Relaxed structures from a DFT study of an adlayer of CH on Ir(111)

They can include metastable forms and reference structures, such as a clean host or a free molecule. Learned potentials proposed many of the starting structures, and made any amorphous part.

A slab (C10H10Ir96), relaxed in rev-vdW-DF2 with the first 64 atoms held:
116
Lattice="10.9144 0 0 -5.4572 9.4522 0 0 0 27.5" pbc="T T F"
Ir 1.364 0.788 6
Ir 4.093 0.788 6
Ir 6.822 0.788 6
Ir 9.55 0.788 6
Ir 0 3.151 6
Ir 2.729 3.151 6
Ir 5.457 3.151 6
Ir 8.186 3.151 6
Ir -1.364 5.514 6
Ir 1.364 5.514 6
Ir 4.093 5.514 6
Ir 6.822 5.514 6
Ir -2.729 7.877 6
Ir 0 7.877 6
Ir 2.729 7.877 6
Ir 5.457 7.877 6
Ir 0 0 8.228
Ir 2.729 0 8.228
Ir 5.457 0 8.228
Ir 8.186 0 8.228
Ir -1.364 2.363 8.228
Ir 1.364 2.363 8.228
Ir 4.093 2.363 8.228
Ir 6.822 2.363 8.228
Ir -2.729 4.726 8.228
Ir 0 4.726 8.228
Ir 2.729 4.726 8.228
Ir 5.457 4.726 8.228
Ir -4.093 7.089 8.228
Ir -1.364 7.089 8.228
Ir 1.364 7.089 8.228
Ir 4.093 7.089 8.228
Ir 0 1.575 10.456
Ir 2.729 1.575 10.456
Ir 5.457 1.575 10.456
Ir 8.186 1.575 10.456
Ir -1.364 3.938 10.456
Ir 1.364 3.938 10.456
Ir 4.093 3.938 10.456
Ir 6.822 3.938 10.456
Ir -2.729 6.301 10.456
Ir 0 6.301 10.456
Ir 2.729 6.301 10.456
Ir 5.457 6.301 10.456
Ir -4.093 8.665 10.456
Ir -1.364 8.665 10.456
Ir 1.364 8.665 10.456
Ir 4.093 8.665 10.456
Ir 1.364 0.788 12.684
Ir 4.093 0.788 12.684
Ir 6.822 0.788 12.684
Ir 9.55 0.788 12.684
Ir 0 3.151 12.684
Ir 2.729 3.151 12.684
Ir 5.457 3.151 12.684
Ir 8.186 3.151 12.684
Ir -1.364 5.514 12.684
Ir 1.364 5.514 12.684
Ir 4.093 5.514 12.684
Ir 6.822 5.514 12.684
Ir -2.729 7.877 12.684
Ir 0 7.877 12.684
Ir 2.729 7.877 12.684
Ir 5.457 7.877 12.684
Ir 0.013 -0.001 14.862
Ir 5.462 0.004 14.897
Ir 8.192 0.015 14.933
Ir -1.362 2.357 14.871
Ir 1.363 2.372 14.945
Ir 4.091 2.356 14.888
Ir 6.82 2.358 14.878
Ir -2.711 4.714 14.943
Ir 0.004 4.725 14.865
Ir 2.722 4.725 14.871
Ir 5.445 4.714 14.913
Ir -1.359 7.086 14.863
Ir 1.356 7.085 14.936
Ir 4.088 7.091 14.9
Ir 6.82 7.091 14.897
Ir -2.704 9.448 14.907
Ir 2.726 1.545 17.14
Ir 5.52 6.263 17.149
Ir -4.091 8.687 17.131
Ir 0.039 1.536 17.244
Ir 8.198 1.603 17.208
Ir -1.312 3.902 17.213
Ir 4.081 3.95 17.211
Ir 1.39 3.953 17.225
Ir 6.829 3.978 17.248
Ir -2.764 6.297 17.236
Ir -0.031 6.284 17.218
Ir 2.771 6.332 17.233
Ir -1.377 8.632 17.213
Ir 1.428 8.625 17.236
Ir 4.112 8.625 17.243
Ir 5.475 1.56 17.283
C 3.989 2.347 18.45
C -1.335 2.33 18.481
C 6.865 2.418 18.497
C 0.017 4.724 18.483
C 2.766 4.773 18.492
C 6.786 5.546 18.531
C -1.419 7.075 18.49
C -5.378 9.366 18.487
C 0.028 9.365 18.477
C 2.774 7.867 18.551
H 3.955 2.355 19.547
H -1.347 2.338 19.578
H 6.888 2.397 19.594
H 0.017 4.72 19.581
H 2.744 4.743 19.588
H 6.759 5.572 19.627
H -1.379 7.067 19.586
H 2.777 7.859 19.647
H -5.354 9.363 19.584
H 0.007 9.351 19.574

A slab (C12H12Ir96), relaxed in rev-vdW-DF2 with the first 64 atoms held:
120
Lattice="10.9144 0 0 -5.4572 9.4522 0 0 0 27.5" pbc="T T F"
Ir 1.364 0.788 6
Ir 4.093 0.788 6
Ir 6.822 0.788 6
Ir 9.55 0.788 6
Ir 0 3.151 6
Ir 2.729 3.151 6
Ir 5.457 3.151 6
Ir 8.186 3.151 6
Ir -1.364 5.514 6
Ir 1.364 5.514 6
Ir 4.093 5.514 6
Ir 6.822 5.514 6
Ir -2.729 7.877 6
Ir 0 7.877 6
Ir 2.729 7.877 6
Ir 5.457 7.877 6
Ir 0 0 8.228
Ir 2.729 0 8.228
Ir 5.457 0 8.228
Ir 8.186 0 8.228
Ir -1.364 2.363 8.228
Ir 1.364 2.363 8.228
Ir 4.093 2.363 8.228
Ir 6.822 2.363 8.228
Ir -2.729 4.726 8.228
Ir 0 4.726 8.228
Ir 2.729 4.726 8.228
Ir 5.457 4.726 8.228
Ir -4.093 7.089 8.228
Ir -1.364 7.089 8.228
Ir 1.364 7.089 8.228
Ir 4.093 7.089 8.228
Ir 0 1.575 10.456
Ir 2.729 1.575 10.456
Ir 5.457 1.575 10.456
Ir 8.186 1.575 10.456
Ir -1.364 3.938 10.456
Ir 1.364 3.938 10.456
Ir 4.093 3.938 10.456
Ir 6.822 3.938 10.456
Ir -2.729 6.301 10.456
Ir 0 6.301 10.456
Ir 2.729 6.301 10.456
Ir 5.457 6.301 10.456
Ir -4.093 8.665 10.456
Ir -1.364 8.665 10.456
Ir 1.364 8.665 10.456
Ir 4.093 8.665 10.456
Ir 1.364 0.788 12.684
Ir 4.093 0.788 12.684
Ir 6.822 0.788 12.684
Ir 9.55 0.788 12.684
Ir 0 3.151 12.684
Ir 2.729 3.151 12.684
Ir 5.457 3.151 12.684
Ir 8.186 3.151 12.684
Ir -1.364 5.514 12.684
Ir 1.364 5.514 12.684
Ir 4.093 5.514 12.684
Ir 6.822 5.514 12.684
Ir -2.729 7.877 12.684
Ir 0 7.877 12.684
Ir 2.729 7.877 12.684
Ir 5.457 7.877 12.684
Ir 0 0.002 14.877
Ir 8.194 0.006 14.876
Ir -1.359 2.358 14.9
Ir 1.36 2.365 14.909
Ir 4.096 2.374 14.923
Ir 6.833 2.362 14.878
Ir 0.007 4.724 14.9
Ir 2.727 4.725 14.877
Ir 5.463 4.726 14.863
Ir -4.089 7.084 14.863
Ir -1.358 7.08 14.878
Ir 1.364 7.08 14.876
Ir -2.736 9.444 14.923
Ir 0.015 9.444 14.929
Ir -2.723 4.723 14.964
Ir 4.1 7.085 14.954
Ir 2.79 1.54 17.229
Ir 5.425 1.556 17.244
Ir -1.375 3.945 17.22
Ir 6.83 3.934 17.219
Ir 4.12 3.956 17.192
Ir -2.72 6.297 17.219
Ir 2.764 6.31 17.223
Ir 5.475 6.291 17.21
Ir -4.095 8.633 17.192
Ir 4.103 8.63 17.223
Ir -1.363 8.702 17.244
Ir 1.388 8.651 17.177
Ir 0.038 1.549 17.298
Ir 8.16 1.575 17.273
Ir 1.406 3.919 17.298
Ir -0.012 6.324 17.274
C 1.473 2.301 18.518
C -1.377 2.401 18.493
C 6.743 2.375 18.499
C -0.039 4.718 18.493
C 5.472 4.726 18.476
C 2.813 4.755 18.491
C -4.085 7.077 18.476
C 1.412 7.125 18.475
C -1.414 7.151 18.499
C 2.721 9.393 18.475
C 5.474 9.364 18.491
C 4.111 0.777 18.561
H 1.469 2.302 19.616
H -1.38 2.399 19.591
H 6.762 2.389 19.597
H -0.038 4.721 19.591
H 5.459 4.723 19.574
H 2.835 4.753 19.588
H -4.089 7.089 19.574
H -1.417 7.127 19.597
H 1.412 7.135 19.573
H 5.487 9.347 19.589
H 2.713 9.389 19.573
H 4.104 0.782 19.658

A slab (C12H12Ir96), relaxed in rev-vdW-DF2 with the first 64 atoms held:
120
Lattice="10.9144 0 0 -5.4572 9.4522 0 0 0 27.5" pbc="T T F"
Ir 1.364 0.788 6
Ir 4.093 0.788 6
Ir 6.822 0.788 6
Ir 9.55 0.788 6
Ir 0 3.151 6
Ir 2.729 3.151 6
Ir 5.457 3.151 6
Ir 8.186 3.151 6
Ir -1.364 5.514 6
Ir 1.364 5.514 6
Ir 4.093 5.514 6
Ir 6.822 5.514 6
Ir -2.729 7.877 6
Ir 0 7.877 6
Ir 2.729 7.877 6
Ir 5.457 7.877 6
Ir 0 0 8.228
Ir 2.729 0 8.228
Ir 5.457 0 8.228
Ir 8.186 0 8.228
Ir -1.364 2.363 8.228
Ir 1.364 2.363 8.228
Ir 4.093 2.363 8.228
Ir 6.822 2.363 8.228
Ir -2.729 4.726 8.228
Ir 0 4.726 8.228
Ir 2.729 4.726 8.228
Ir 5.457 4.726 8.228
Ir -4.093 7.089 8.228
Ir -1.364 7.089 8.228
Ir 1.364 7.089 8.228
Ir 4.093 7.089 8.228
Ir 0 1.575 10.456
Ir 2.729 1.575 10.456
Ir 5.457 1.575 10.456
Ir 8.186 1.575 10.456
Ir -1.364 3.938 10.456
Ir 1.364 3.938 10.456
Ir 4.093 3.938 10.456
Ir 6.822 3.938 10.456
Ir -2.729 6.301 10.456
Ir 0 6.301 10.456
Ir 2.729 6.301 10.456
Ir 5.457 6.301 10.456
Ir -4.093 8.665 10.456
Ir -1.364 8.665 10.456
Ir 1.364 8.665 10.456
Ir 4.093 8.665 10.456
Ir 1.364 0.788 12.684
Ir 4.093 0.788 12.684
Ir 6.822 0.788 12.684
Ir 9.55 0.788 12.684
Ir 0 3.151 12.684
Ir 2.729 3.151 12.684
Ir 5.457 3.151 12.684
Ir 8.186 3.151 12.684
Ir -1.364 5.514 12.684
Ir 1.364 5.514 12.684
Ir 4.093 5.514 12.684
Ir 6.822 5.514 12.684
Ir -2.729 7.877 12.684
Ir 0 7.877 12.684
Ir 2.729 7.877 12.684
Ir 5.457 7.877 12.684
Ir 0 0.012 14.889
Ir 2.725 0.004 14.921
Ir 5.468 0.007 14.918
Ir 8.193 0.013 14.886
Ir -1.36 2.358 14.922
Ir 1.36 2.365 14.908
Ir 4.098 2.381 14.913
Ir 6.835 2.367 14.904
Ir -0.005 4.709 14.895
Ir 2.717 4.727 14.877
Ir 5.467 4.727 14.876
Ir 8.191 4.709 14.899
Ir -4.086 7.084 14.885
Ir -1.36 7.079 14.906
Ir 1.365 7.085 14.884
Ir 4.1 7.105 14.888
Ir 2.763 6.296 17.102
Ir 5.453 6.292 17.111
Ir 2.788 1.568 17.209
Ir 5.425 1.565 17.217
Ir 4.108 3.961 17.23
Ir -2.726 6.321 17.207
Ir 0.021 6.322 17.203
Ir -4.078 8.585 17.202
Ir 1.367 8.598 17.199
Ir 4.101 8.575 17.215
Ir 0.053 1.508 17.309
Ir 8.163 1.515 17.31
Ir -1.35 3.946 17.297
Ir 1.401 3.941 17.293
Ir 6.817 3.937 17.295
Ir -1.352 8.653 17.399
C 1.475 2.31 18.511
C 6.732 2.307 18.516
C 9.565 2.324 18.515
C -2.731 4.82 18.507
C 0.029 4.82 18.505
C 5.426 4.848 18.473
C 2.788 4.855 18.467
C 2.714 9.288 18.495
C 5.487 9.282 18.494
C 4.105 0.886 18.561
C -2.818 7.801 18.554
C 0.12 7.801 18.553
H -1.348 2.335 19.613
H 1.491 2.316 19.609
H 6.727 2.316 19.614
H -2.732 4.823 19.605
H 0.032 4.826 19.603
H 2.805 4.889 19.565
H 5.411 4.879 19.57
H 0.168 7.774 19.649
H 2.718 9.287 19.593
H 5.484 9.28 19.592
H 4.101 0.934 19.657
H -2.866 7.777 19.65

A slab (C12H12Ir96), relaxed in rev-vdW-DF2 with the first 64 atoms held:
120
Lattice="10.9144 0 0 -5.4572 9.4522 0 0 0 27.5" pbc="T T F"
Ir 1.364 0.788 6
Ir 4.093 0.788 6
Ir 6.822 0.788 6
Ir 9.55 0.788 6
Ir 0 3.151 6
Ir 2.729 3.151 6
Ir 5.457 3.151 6
Ir 8.186 3.151 6
Ir -1.364 5.514 6
Ir 1.364 5.514 6
Ir 4.093 5.514 6
Ir 6.822 5.514 6
Ir -2.729 7.877 6
Ir 0 7.877 6
Ir 2.729 7.877 6
Ir 5.457 7.877 6
Ir 0 0 8.228
Ir 2.729 0 8.228
Ir 5.457 0 8.228
Ir 8.186 0 8.228
Ir -1.364 2.363 8.228
Ir 1.364 2.363 8.228
Ir 4.093 2.363 8.228
Ir 6.822 2.363 8.228
Ir -2.729 4.726 8.228
Ir 0 4.726 8.228
Ir 2.729 4.726 8.228
Ir 5.457 4.726 8.228
Ir -4.093 7.089 8.228
Ir -1.364 7.089 8.228
Ir 1.364 7.089 8.228
Ir 4.093 7.089 8.228
Ir 0 1.575 10.456
Ir 2.729 1.575 10.456
Ir 5.457 1.575 10.456
Ir 8.186 1.575 10.456
Ir -1.364 3.938 10.456
Ir 1.364 3.938 10.456
Ir 4.093 3.938 10.456
Ir 6.822 3.938 10.456
Ir -2.729 6.301 10.456
Ir 0 6.301 10.456
Ir 2.729 6.301 10.456
Ir 5.457 6.301 10.456
Ir -4.093 8.665 10.456
Ir -1.364 8.665 10.456
Ir 1.364 8.665 10.456
Ir 4.093 8.665 10.456
Ir 1.364 0.788 12.684
Ir 4.093 0.788 12.684
Ir 6.822 0.788 12.684
Ir 9.55 0.788 12.684
Ir 0 3.151 12.684
Ir 2.729 3.151 12.684
Ir 5.457 3.151 12.684
Ir 8.186 3.151 12.684
Ir -1.364 5.514 12.684
Ir 1.364 5.514 12.684
Ir 4.093 5.514 12.684
Ir 6.822 5.514 12.684
Ir -2.729 7.877 12.684
Ir 0 7.877 12.684
Ir 2.729 7.877 12.684
Ir 5.457 7.877 12.684
Ir -1.36 2.36 14.884
Ir 1.362 2.372 14.896
Ir 4.095 2.36 14.899
Ir 6.838 2.353 14.906
Ir -2.709 4.718 14.917
Ir 0.008 4.727 14.908
Ir 2.725 4.728 14.9
Ir 5.461 4.725 14.899
Ir -4.09 7.085 14.892
Ir -1.351 7.081 14.876
Ir 1.367 7.081 14.908
Ir 4.084 7.086 14.896
Ir 0.016 9.438 14.918
Ir 2.733 9.449 14.884
Ir -5.456 9.45 14.888
Ir -2.724 9.451 14.892
Ir -4.111 8.674 17.096
Ir 2.754 1.534 17.229
Ir 8.147 1.596 17.2
Ir -1.397 3.929 17.196
Ir 4.133 3.914 17.23
Ir -2.775 6.304 17.199
Ir 5.504 6.298 17.229
Ir -1.391 8.701 17.199
Ir 1.355 8.696 17.196
Ir 0.007 1.573 17.3
Ir 5.441 1.583 17.297
Ir 1.395 3.923 17.292
Ir 6.805 3.946 17.297
Ir -0.057 6.333 17.272
Ir 2.756 6.281 17.292
Ir 4.098 8.658 17.3
C 8.099 0.064 18.487
C 4.07 0.741 18.54
C 1.449 2.308 18.516
C 9.45 2.404 18.487
C -0.074 4.716 18.479
C 2.821 4.671 18.515
C 6.849 5.555 18.54
C 4.182 7.042 18.516
C -1.506 7.169 18.482
C 1.335 7.156 18.479
C -5.336 9.381 18.486
C 5.455 3.151 18.557
H 8.107 0.059 19.585
H 4.045 0.737 19.637
H 1.448 2.307 19.613
H 9.458 2.4 19.585
H -0.079 4.706 19.576
H 2.822 4.671 19.613
H 6.841 5.579 19.637
H 4.182 7.043 19.613
H -1.492 7.162 19.58
H 1.341 7.166 19.576
H -5.308 9.364 19.584
H 5.414 3.174 19.653

A slab (C12H12Ir96), relaxed in rev-vdW-DF2 with the first 64 atoms held:
120
Lattice="10.9144 0 0 -5.4572 9.4522 0 0 0 27.5" pbc="T T F"
Ir 1.364 0.788 6
Ir 4.093 0.788 6
Ir 6.822 0.788 6
Ir 9.55 0.788 6
Ir 0 3.151 6
Ir 2.729 3.151 6
Ir 5.457 3.151 6
Ir 8.186 3.151 6
Ir -1.364 5.514 6
Ir 1.364 5.514 6
Ir 4.093 5.514 6
Ir 6.822 5.514 6
Ir -2.729 7.877 6
Ir 0 7.877 6
Ir 2.729 7.877 6
Ir 5.457 7.877 6
Ir 0 0 8.228
Ir 2.729 0 8.228
Ir 5.457 0 8.228
Ir 8.186 0 8.228
Ir -1.364 2.363 8.228
Ir 1.364 2.363 8.228
Ir 4.093 2.363 8.228
Ir 6.822 2.363 8.228
Ir -2.729 4.726 8.228
Ir 0 4.726 8.228
Ir 2.729 4.726 8.228
Ir 5.457 4.726 8.228
Ir -4.093 7.089 8.228
Ir -1.364 7.089 8.228
Ir 1.364 7.089 8.228
Ir 4.093 7.089 8.228
Ir 0 1.575 10.456
Ir 2.729 1.575 10.456
Ir 5.457 1.575 10.456
Ir 8.186 1.575 10.456
Ir -1.364 3.938 10.456
Ir 1.364 3.938 10.456
Ir 4.093 3.938 10.456
Ir 6.822 3.938 10.456
Ir -2.729 6.301 10.456
Ir 0 6.301 10.456
Ir 2.729 6.301 10.456
Ir 5.457 6.301 10.456
Ir -4.093 8.665 10.456
Ir -1.364 8.665 10.456
Ir 1.364 8.665 10.456
Ir 4.093 8.665 10.456
Ir 1.364 0.788 12.684
Ir 4.093 0.788 12.684
Ir 6.822 0.788 12.684
Ir 9.55 0.788 12.684
Ir 0 3.151 12.684
Ir 2.729 3.151 12.684
Ir 5.457 3.151 12.684
Ir 8.186 3.151 12.684
Ir -1.364 5.514 12.684
Ir 1.364 5.514 12.684
Ir 4.093 5.514 12.684
Ir 6.822 5.514 12.684
Ir -2.729 7.877 12.684
Ir 0 7.877 12.684
Ir 2.729 7.877 12.684
Ir 5.457 7.877 12.684
Ir 10.912 0.001 14.897
Ir -1.356 2.358 14.891
Ir 1.362 2.364 14.897
Ir 4.097 2.361 14.898
Ir 6.842 2.351 14.898
Ir -2.708 4.714 14.898
Ir 0.008 4.721 14.891
Ir 2.726 4.727 14.897
Ir 5.462 4.723 14.898
Ir -4.089 7.087 14.898
Ir -1.344 7.077 14.898
Ir 1.372 7.085 14.891
Ir 4.091 7.09 14.897
Ir -2.724 9.45 14.898
Ir 0.02 9.44 14.898
Ir 2.736 9.448 14.891
Ir 2.766 1.554 17.228
Ir 8.156 1.593 17.189
Ir 4.13 3.917 17.228
Ir -1.394 3.956 17.189
Ir -0.03 6.319 17.189
Ir 5.495 6.28 17.228
Ir -4.055 8.643 17.227
Ir 1.334 8.682 17.189
Ir 0.02 1.564 17.294
Ir 5.453 1.578 17.269
Ir 1.384 3.927 17.294
Ir 6.816 3.941 17.269
Ir -2.733 6.304 17.268
Ir 2.749 6.29 17.294
Ir -1.368 8.668 17.268
Ir 4.113 8.653 17.295
C 8.096 0.052 18.469
C 4.101 0.783 18.532
C 1.449 2.314 18.515
C 9.459 2.416 18.469
C 5.466 3.146 18.532
C 2.813 4.677 18.514
C -0.091 4.779 18.469
C 6.831 5.509 18.532
C 4.178 7.04 18.515
C 1.274 7.141 18.469
C -2.719 7.872 18.532
C -5.372 9.403 18.514
H 8.103 0.049 19.567
H 4.074 0.797 19.629
H 1.452 2.312 19.613
H 9.468 2.411 19.566
H 5.439 3.162 19.63
H 2.817 4.675 19.613
H -0.084 4.774 19.567
H 6.804 5.524 19.629
H 4.181 7.037 19.613
H 1.282 7.136 19.567
H -2.746 7.887 19.629
H -5.367 9.402 19.612

A slab (C14H14Ir96), relaxed in rev-vdW-DF2 with the first 64 atoms held:
124
Lattice="10.9144 0 0 -5.4572 9.4522 0 0 0 27.5" pbc="T T F"
Ir 1.364 0.788 6
Ir 4.093 0.788 6
Ir 6.822 0.788 6
Ir 9.55 0.788 6
Ir 0 3.151 6
Ir 2.729 3.151 6
Ir 5.457 3.151 6
Ir 8.186 3.151 6
Ir -1.364 5.514 6
Ir 1.364 5.514 6
Ir 4.093 5.514 6
Ir 6.822 5.514 6
Ir -2.729 7.877 6
Ir 0 7.877 6
Ir 2.729 7.877 6
Ir 5.457 7.877 6
Ir 0 0 8.228
Ir 2.729 0 8.228
Ir 5.457 0 8.228
Ir 8.186 0 8.228
Ir -1.364 2.363 8.228
Ir 1.364 2.363 8.228
Ir 4.093 2.363 8.228
Ir 6.822 2.363 8.228
Ir -2.729 4.726 8.228
Ir 0 4.726 8.228
Ir 2.729 4.726 8.228
Ir 5.457 4.726 8.228
Ir -4.093 7.089 8.228
Ir -1.364 7.089 8.228
Ir 1.364 7.089 8.228
Ir 4.093 7.089 8.228
Ir 0 1.575 10.456
Ir 2.729 1.575 10.456
Ir 5.457 1.575 10.456
Ir 8.186 1.575 10.456
Ir -1.364 3.938 10.456
Ir 1.364 3.938 10.456
Ir 4.093 3.938 10.456
Ir 6.822 3.938 10.456
Ir -2.729 6.301 10.456
Ir 0 6.301 10.456
Ir 2.729 6.301 10.456
Ir 5.457 6.301 10.456
Ir -4.093 8.665 10.456
Ir -1.364 8.665 10.456
Ir 1.364 8.665 10.456
Ir 4.093 8.665 10.456
Ir 1.364 0.788 12.684
Ir 4.093 0.788 12.684
Ir 6.822 0.788 12.684
Ir 9.55 0.788 12.684
Ir 0 3.151 12.684
Ir 2.729 3.151 12.684
Ir 5.457 3.151 12.684
Ir 8.186 3.151 12.684
Ir -1.364 5.514 12.684
Ir 1.364 5.514 12.684
Ir 4.093 5.514 12.684
Ir 6.822 5.514 12.684
Ir -2.729 7.877 12.684
Ir 0 7.877 12.684
Ir 2.729 7.877 12.684
Ir 5.457 7.877 12.684
Ir 8.194 0.001 14.886
Ir -1.363 2.36 14.908
Ir 1.359 2.366 14.895
Ir 4.097 2.375 14.91
Ir 6.833 2.367 14.89
Ir -2.728 4.726 14.912
Ir 0.004 4.727 14.908
Ir 2.728 4.733 14.886
Ir 5.462 4.734 14.887
Ir -1.362 7.078 14.89
Ir 1.368 7.082 14.886
Ir 4.095 7.089 14.899
Ir 6.818 7.082 14.887
Ir -2.736 9.443 14.91
Ir 0.012 9.446 14.914
Ir 5.451 9.45 14.886
Ir 2.79 1.541 17.211
Ir 5.41 1.543 17.219
Ir 4.094 3.912 17.181
Ir -4.069 8.678 17.181
Ir -1.359 8.723 17.22
Ir 1.351 8.673 17.187
Ir 0.044 1.569 17.266
Ir 8.149 1.565 17.265
Ir -1.362 3.938 17.276
Ir 1.393 3.905 17.266
Ir 6.798 3.905 17.27
Ir -2.711 6.34 17.27
Ir -0.009 6.34 17.265
Ir 2.725 6.29 17.288
Ir 5.472 6.294 17.292
Ir 4.101 8.675 17.288
C 4.098 0.786 18.55
C 1.475 2.3 18.495
C 6.716 2.301 18.5
C 9.551 2.339 18.487
C 0.022 4.739 18.487
C 2.784 4.666 18.487
C 5.4 4.666 18.488
C 8.165 4.739 18.488
C 4.095 7.089 18.514
C -4.069 7.17 18.488
C -1.362 7.213 18.501
C 1.347 7.162 18.488
C -5.377 9.436 18.487
C 2.657 9.432 18.488
H 4.095 0.787 19.646
H 1.465 2.306 19.593
H 6.736 2.307 19.598
H 9.55 2.333 19.585
H 0.028 4.743 19.585
H 2.793 4.662 19.585
H 5.39 4.658 19.586
H 8.164 4.739 19.586
H 4.093 7.09 19.612
H -4.067 7.183 19.586
H -1.357 7.194 19.598
H 1.346 7.169 19.586
H -5.368 9.43 19.585
H 2.651 9.43 19.586

A slab (C14H14Ir96), relaxed in rev-vdW-DF2 with the first 64 atoms held:
124
Lattice="10.9144 0 0 -5.4572 9.4522 0 0 0 27.5" pbc="T T F"
Ir 1.364 0.788 6
Ir 4.093 0.788 6
Ir 6.822 0.788 6
Ir 9.55 0.788 6
Ir 0 3.151 6
Ir 2.729 3.151 6
Ir 5.457 3.151 6
Ir 8.186 3.151 6
Ir -1.364 5.514 6
Ir 1.364 5.514 6
Ir 4.093 5.514 6
Ir 6.822 5.514 6
Ir -2.729 7.877 6
Ir 0 7.877 6
Ir 2.729 7.877 6
Ir 5.457 7.877 6
Ir 0 0 8.228
Ir 2.729 0 8.228
Ir 5.457 0 8.228
Ir 8.186 0 8.228
Ir -1.364 2.363 8.228
Ir 1.364 2.363 8.228
Ir 4.093 2.363 8.228
Ir 6.822 2.363 8.228
Ir -2.729 4.726 8.228
Ir 0 4.726 8.228
Ir 2.729 4.726 8.228
Ir 5.457 4.726 8.228
Ir -4.093 7.089 8.228
Ir -1.364 7.089 8.228
Ir 1.364 7.089 8.228
Ir 4.093 7.089 8.228
Ir 0 1.575 10.456
Ir 2.729 1.575 10.456
Ir 5.457 1.575 10.456
Ir 8.186 1.575 10.456
Ir -1.364 3.938 10.456
Ir 1.364 3.938 10.456
Ir 4.093 3.938 10.456
Ir 6.822 3.938 10.456
Ir -2.729 6.301 10.456
Ir 0 6.301 10.456
Ir 2.729 6.301 10.456
Ir 5.457 6.301 10.456
Ir -4.093 8.665 10.456
Ir -1.364 8.665 10.456
Ir 1.364 8.665 10.456
Ir 4.093 8.665 10.456
Ir 1.364 0.788 12.684
Ir 4.093 0.788 12.684
Ir 6.822 0.788 12.684
Ir 9.55 0.788 12.684
Ir 0 3.151 12.684
Ir 2.729 3.151 12.684
Ir 5.457 3.151 12.684
Ir 8.186 3.151 12.684
Ir -1.364 5.514 12.684
Ir 1.364 5.514 12.684
Ir 4.093 5.514 12.684
Ir 6.822 5.514 12.684
Ir -2.729 7.877 12.684
Ir 0 7.877 12.684
Ir 2.729 7.877 12.684
Ir 5.457 7.877 12.684
Ir -1.358 2.361 14.897
Ir 1.368 2.358 14.908
Ir 4.092 2.359 14.892
Ir 6.827 2.361 14.941
Ir -2.726 4.728 14.885
Ir 0 4.719 14.887
Ir 2.735 4.718 14.888
Ir 5.46 4.729 14.887
Ir -4.09 7.086 14.905
Ir -1.368 7.086 14.896
Ir 1.37 7.085 14.944
Ir 4.103 7.088 14.893
Ir -5.453 9.448 14.904
Ir -2.728 9.447 14.903
Ir 2.738 9.449 14.871
Ir -0.004 9.45 14.87
Ir 5.51 1.576 17.208
Ir 8.142 1.571 17.215
Ir 6.826 3.89 17.198
Ir 0.042 6.327 17.204
Ir 2.7 6.319 17.204
Ir 1.366 8.643 17.18
Ir -0.021 1.582 17.286
Ir 2.756 1.579 17.283
Ir -1.369 3.931 17.267
Ir 4.107 3.93 17.263
Ir 1.371 3.957 17.252
Ir -2.707 6.284 17.296
Ir 5.448 6.285 17.294
Ir -4.09 8.657 17.28
Ir -1.323 8.663 17.262
Ir 4.059 8.657 17.262
C 5.536 0.021 18.474
C 8.108 0.013 18.475
C 4.184 2.341 18.49
C 9.458 2.343 18.494
C 1.366 2.376 18.495
C 5.51 4.664 18.493
C 8.137 4.663 18.494
C 0.011 4.792 18.476
C 2.723 4.787 18.479
C -1.284 7.076 18.495
C 4.015 7.072 18.495
C 6.825 7.075 18.514
C -2.703 9.444 18.5
C 5.432 9.443 18.499
H 5.54 0.011 19.572
H 4.183 2.344 19.588
H 9.462 2.347 19.592
H 1.369 2.397 19.593
H 5.51 4.653 19.59
H 8.137 4.651 19.591
H 0.01 4.782 19.574
H 2.727 4.778 19.576
H -4.089 7.085 19.612
H -1.281 7.085 19.593
H 4.013 7.08 19.593
H -2.693 9.434 19.598
H 5.423 9.431 19.597
H 2.649 9.45 19.573
